Relaxed structures: amorphous Ta61Ti28Hf11 oxide

A learned potential made each cell by melting and quenching, and DFT then relaxed it at 0 K.

A cell of the glass, with its volume free (Hf4O69Ta18Ti8), relaxed in r2SCAN+rVV10:
99
Lattice="10.9637 0 0 0 10.9637 0 0 0 10.9637" pbc="T T T"
O 10.504 7.185 0.015
O 9.715 1.46 0.099
Ta 3.236 8.51 0.112
O 5.059 8.855 0.34
O 7.22 0.054 0.407
O 4.032 1.712 0.453
Hf 7.795 1.916 0.634
O 6.262 3.517 0.742
O 1.438 1.306 0.94
Hf 4.13 3.688 0.899
O 10.665 4.466 1.022
O 2.036 7.281 0.952
O 8.223 8.584 1.135
Ta 10.071 8.512 1.344
Ta 3.127 0.42 1.407
O 4.159 5.742 1.422
Ta 6.537 9.587 1.463
O 10.962 10.149 1.538
O 2.248 4.033 1.616
O 5.065 10.911 2.095
O 8.781 3.285 2.169
Ta 2.511 5.853 2.237
O 3.004 9.476 2.177
O 7.162 5.725 2.55
O 6.944 1.734 2.607
O 5.914 8.13 2.718
O 4.792 3.417 2.822
Ta 10.571 3.595 2.777
Hf 6.807 3.813 2.842
O 10.306 7.644 2.945
O 10.698 1.632 3.094
O 7.289 10.223 3.107
O 2.759 1.183 3.177
O 0.576 5.424 3.179
Ti 6.027 0.461 3.631
O 2.795 7.263 3.704
O 3.159 4.97 3.902
Ta 6.766 7.022 3.91
Ti 2.981 9.154 4.026
Ta 1.112 1.213 4.285
O 1.407 3.067 4.3
Hf 3.541 3.019 4.384
O 9.82 4.136 4.428
O 8.662 6.363 4.536
O 1.358 10.125 4.477
O 4.291 10.193 4.518
Ta 10.534 6.345 4.572
O 5.076 1.75 4.743
O 7.071 3.979 4.802
O 5.31 6.269 4.767
O 7.203 8.324 5.275
Ta 3.477 6.191 5.417
O 0.092 7.956 5.414
O 9.152 10.098 5.54
O 6.395 10.842 5.601
O 2.774 1.426 5.87
O 1.568 5.828 5.902
O 3.319 8.108 5.902
Ta 10.89 9.772 5.921
Ta 8.423 4.481 5.973
O 0.343 0.826 6.067
O 3.836 4.121 6.079
Ti 4.641 0.483 6.2
O 10.097 5.533 6.438
Ti 7.518 9.663 6.448
O 8.423 2.968 7.025
O 7.457 5.801 6.95
O 0.775 3.309 7.144
O 4.248 6.243 7.311
O 3.842 10.165 7.357
O 5.44 1.411 7.474
Ta 1.652 1.778 7.538
Ta 0.775 5.276 7.621
Ti 4.168 8.416 7.611
O 6.028 8.454 7.701
O 0.125 9.5 7.723
O 7.835 0.166 7.801
O 8.597 8.514 7.773
Ti 7.19 1.776 7.923
Ta 4.122 4.361 8.012
O 5.989 3.882 8.075
Ti 7.249 7.031 8.231
O 3.138 2.628 8.252
O 0.482 7.03 8.391
O 2.361 5.069 8.553
Ta 10.107 8.23 8.921
O 0.87 0.937 9.073
O 10.632 4.521 9.094
O 8.865 6.713 9.301
O 3.322 8.074 9.264
O 6.413 6.099 9.515
O 7.217 2.323 9.683
Ti 6.473 4.27 9.869
O 4.507 4.335 9.982
O 10.281 9.61 10.226
Ta 9.846 5.325 10.523
O 8.248 4.455 10.617
Ta 0.205 0.381 10.836
O 2.45 10.221 10.827

A cell of the glass, with its volume free (Hf3O67Ta18Ti8), relaxed in r2SCAN+rVV10:
96
Lattice="10.9405 0 0 0 10.9405 0 0 0 10.9405" pbc="T T T"
O 6.187 0.107 0.057
O 5.269 5.427 0.155
O 10.622 6.093 0.248
O 6.196 2.83 0.356
O 10.445 1.908 0.561
Ti 9.079 5.324 0.739
Ta 4.358 7.48 0.832
O 1.188 8.332 0.811
Ta 1.552 2.255 0.9
O 3.421 2.703 0.916
Ti 4.914 3.705 1.132
O 7.896 9.535 1.235
O 3.841 9.15 1.409
O 1.977 0.303 1.505
O 8.272 6.568 1.743
Ta 0.432 9.889 1.665
O 9.323 3.956 1.78
Hf 6.678 0.205 2.042
O 7.939 1.639 2.124
O 4.032 6.558 2.426
Ta 9.757 2.137 2.464
O 0.797 2.714 2.52
O 10.32 0.321 2.594
O 6.201 7.894 2.57
O 10.1 8.684 2.593
O 4.846 0.51 2.678
Ta 8.163 8.195 2.657
O 5.157 3.561 2.925
Ta 3.291 10.435 2.998
O 1.465 9.517 3.322
O 7.387 9.932 3.533
Ta 5.051 7.404 4.057
O 4.049 9.072 4.069
O 2.728 4.263 4.192
O 6.03 5.705 4.24
O 9.463 2.549 4.324
O 2.737 0.661 4.431
Ta 4.609 4.475 4.507
O 8.734 7.957 4.498
O 1 7.092 4.62
Hf 0.01 8.792 4.643
O 3.76 6.326 5.033
Ti 1.855 5.6 5.141
O 0.214 4.595 5.323
O 9.582 10.356 5.265
Ta 7.931 9.625 5.381
O 6.209 8.009 5.54
O 6.524 10.834 5.77
Ta 10.284 3.13 5.888
O 1.269 9.962 5.907
O 0.567 1.7 6.038
O 4.928 3.709 6.182
Ta 2.245 0.833 6.27
O 4.209 1.229 6.477
O 8.632 3.625 6.815
O 10.564 8.286 6.762
O 2.35 5.388 6.895
O 8.016 8.723 7.105
O 4.666 9.305 7.099
Ta 5.531 0.138 7.361
Ti 5.961 8.07 7.383
O 2.47 2.551 7.494
O 7.097 1.133 7.826
Ti 4.337 2.918 7.768
Ta 1.039 9.377 7.769
O 2.373 10.752 7.916
O 10.862 3.539 7.996
O 2.385 7.983 7.953
O 9.697 5.869 8.132
Ta 9.292 7.66 8.175
Ti 2.949 6.326 8.317
O 4.905 6.578 8.266
O 7.299 6.789 8.324
O 10.68 10.766 8.302
Ti 9.106 4.114 8.445
O 6.194 3.859 8.654
O 6.341 9.661 8.656
O 4.927 1.507 8.863
Ta 1.615 3.657 9.021
O 3.524 4.187 8.966
O 1.367 5.652 9.141
O 0.118 8.151 9.171
Ta 6.24 5.538 9.413
O 8.883 2.535 9.467
Hf 6.914 1.718 9.721
O 1.176 1.797 9.742
Ta 10.177 0.892 9.806
O 8.669 8.377 9.83
O 8.375 0.174 9.96
O 8.053 5.043 10.092
Ta 7.184 9.413 10.346
O 3.037 6.987 10.486
Ti 0.99 7.089 10.473
O 5.979 7.936 10.736
O 1.375 3.937 10.896
O 10.701 10.394 10.9

A cell of the glass, with its volume free (Hf3O67Ta18Ti8), relaxed in r2SCAN+rVV10:
96
Lattice="10.7491 0 0 0 10.7491 0 0 0 10.7491" pbc="T T T"
O 2.812 4.371 0.394
Ti 8.117 5.973 0.385
O 5.954 2.985 0.476
O 7.07 7.46 0.611
O 7.298 0.493 0.756
O 10.61 10.152 0.756
Ta 3.148 0.574 0.915
Ta 1.085 3.208 1.226
O 3.779 7.094 1.202
Ta 6.56 9.204 1.173
O 5.061 0.054 1.373
Hf 9.252 0.713 1.56
O 10.142 2.46 1.577
O 0.412 4.913 1.746
Ta 5.987 1.748 1.785
O 7.759 4.602 1.751
O 3.97 2.087 1.893
O 1.534 1.141 2.014
O 9.116 6.597 2.074
O 2.686 9.843 2.086
O 1.358 7.35 2.175
O 8.204 9.514 2.259
O 5.486 8.607 2.536
Ti 2.936 8.008 2.586
O 7.686 1.531 2.91
Ti 0.066 6.258 2.881
O 2.037 3.361 2.963
Ta 7.876 5.487 3.353
O 6.057 5.962 3.402
O 10.257 10.697 3.406
Ta 1.472 0.032 3.597
O 5.603 2.618 3.555
Ta 3.636 2.953 3.837
O 10.326 7.891 4.036
Ta 8.882 9.084 4.044
O 3.736 7.426 4.108
O 9.702 5.294 4.186
O 7.706 7.64 4.197
O 1.775 9.082 4.244
O 3.017 1.019 4.341
O 3.754 4.705 4.395
Ta 5.581 7.571 4.368
O 7.701 3.922 4.593
Ti 7.245 2.066 4.67
O 1.398 6.357 4.748
O 5.726 9.442 5.039
O 8.203 10.663 5.027
O 0.848 0.767 5.465
O 6.035 1.415 5.803
O 8.973 2.223 5.768
O 0.519 3.975 5.75
Ta 0.807 7.883 5.771
O 3.159 2.947 5.862
Ta 9.443 4.211 5.886
Hf 2.371 4.963 5.921
O 10.032 9.256 5.913
Ta 9.797 0.458 6.087
O 5.734 6.858 6.061
Ti 2.535 1.327 6.357
O 8.394 5.802 6.368
Ti 5.645 10.436 6.482
O 2.124 8.813 6.779
O 3.5 6.188 6.955
O 3.798 0.222 7.123
O 0.346 6.717 7.169
O 4.87 8.888 7.54
O 7.151 10.386 7.538
O 6.538 4.24 7.652
O 9.531 4.236 7.837
O 9.955 0.465 7.876
O 1.696 1.714 7.887
Ta 4.986 6.955 7.861
O 1.887 4.469 7.973
Ti 7.885 5.512 8.112
O 6.822 6.949 8.41
Ta 3.079 9.431 8.391
Hf 0.245 5.417 8.856
O 6.638 1.81 9.032
O 4.057 2.945 8.965
O 1.237 9.523 9.02
Ti 2.214 3.021 9.083
O 3.59 7.774 9.199
Ta 7.448 0.103 9.347
Ta 5.835 3.548 9.27
O 4.694 5.51 9.356
O 8.815 9.266 9.446
O 9.261 6.17 9.683
Ta 10.359 10.229 9.659
O 7.212 4.799 9.989
O 1.454 6.498 10.013
O 6.18 9.633 10.032
O 3.458 10.52 9.961
O 0.603 3.747 10.05
O 9.172 0.998 10.151
Ta 3.196 6.069 10.508
O 2.07 1.883 10.652

A cell of the glass, with its volume free (Hf4O69Ta18Ti8), relaxed in r2SCAN+rVV10:
99
Lattice="10.8207 0 0 0 10.8207 0 0 0 10.8207" pbc="T T T"
Ti 4.244 4.505 0.126
O 1.687 2.328 0.162
Ti 5.49 7.359 0.223
Ta 8.785 6.923 0.276
O 4.394 8.898 0.344
O 9.817 1.25 0.37
O 8.138 5.229 0.75
O 3.338 0.553 0.854
O 7.125 7.78 0.874
O 5.878 3.729 1.096
Ti 0.591 7.716 1.081
O 4.465 6.222 1.248
O 10.445 3.989 1.252
O 7.685 10.445 1.591
O 3.073 4.055 1.692
O 1.654 9.138 1.69
O 1.642 6.414 1.774
Ta 3.434 9.704 1.835
O 9.791 7.144 1.904
Hf 2.633 2.04 2.21
O 8.027 3.045 2.344
Ti 9.091 4.447 2.47
O 0.756 1.732 2.584
Ta 3.169 5.768 2.716
O 5.2 9.728 2.94
O 4.912 2.049 2.983
Ta 6.178 3.588 2.995
O 3.605 7.806 3.032
Ti 7.375 9.644 3.223
O 3.177 0.245 3.276
O 4.86 4.818 3.4
O 7.473 5.243 3.54
O 9.002 9.381 3.812
O 10.098 4.079 3.918
O 6.649 8.051 4.094
Ta 4.973 0.563 4.252
Hf 0.297 2.461 4.335
O 2.402 2.695 4.256
O 6.814 0.124 4.405
O 2.48 5.589 4.433
Ti 4.658 8.246 4.453
O 6.751 2.833 4.785
O 1.062 9.139 4.856
Ta 7.16 6.416 5.026
O 10.133 0.955 5.143
O 5.111 6.59 5.23
O 4.207 9.884 5.317
O 8.991 6.825 5.404
Hf 10.145 9.881 5.364
O 3.115 7.839 5.677
O 4.69 1.616 5.847
O 2.239 0.611 5.881
Ta 2.956 2.419 6.153
O 3.777 4.103 6.231
Ta 3.276 5.975 6.233
Ta 2.309 9.595 6.227
O 0.963 3.202 6.284
O 6.785 4.925 6.318
Ta 7.122 2.996 6.605
O 8.947 3.091 6.599
O 8.792 9.196 6.793
O 7.14 7.238 6.957
O 7.239 1.18 7.322
O 0.603 9.874 7.265
O 1.749 6.06 7.386
Ta 9.1 7.05 7.373
O 5.874 9.581 7.354
O 9.764 5.335 7.507
Ta 10.534 3.516 7.657
O 4.399 6.077 7.725
Ta 7.553 10.256 7.834
O 3.184 9.124 7.948
O 2.672 2.113 8.043
Hf 6.238 5.892 8.219
O 10.65 7.746 8.225
O 6.679 3.767 8.465
O 10.621 2.023 8.708
Ti 4.74 9.365 8.807
O 9.293 10.52 9.023
O 0.657 4.299 9.224
O 8.198 6.788 9.151
O 5.561 7.698 9.245
Ta 0.232 9.507 9.206
O 4.441 0.28 9.3
Ta 1.321 6.209 9.268
O 6.963 10.034 9.636
Ta 2.969 1.348 9.734
O 1.503 10.786 9.682
O 8.961 3.609 9.808
O 2.871 5.569 10.03
O 1.496 8.057 10.042
O 4.072 2.922 10.167
O 5.834 5.397 10.171
Ti 7.253 3.696 10.349
O 7.217 1.808 10.53
O 10.623 6.315 10.518
Ta 10.686 2.847 10.637
Ta 8.228 0.281 10.771
O 9.936 8.827 10.753
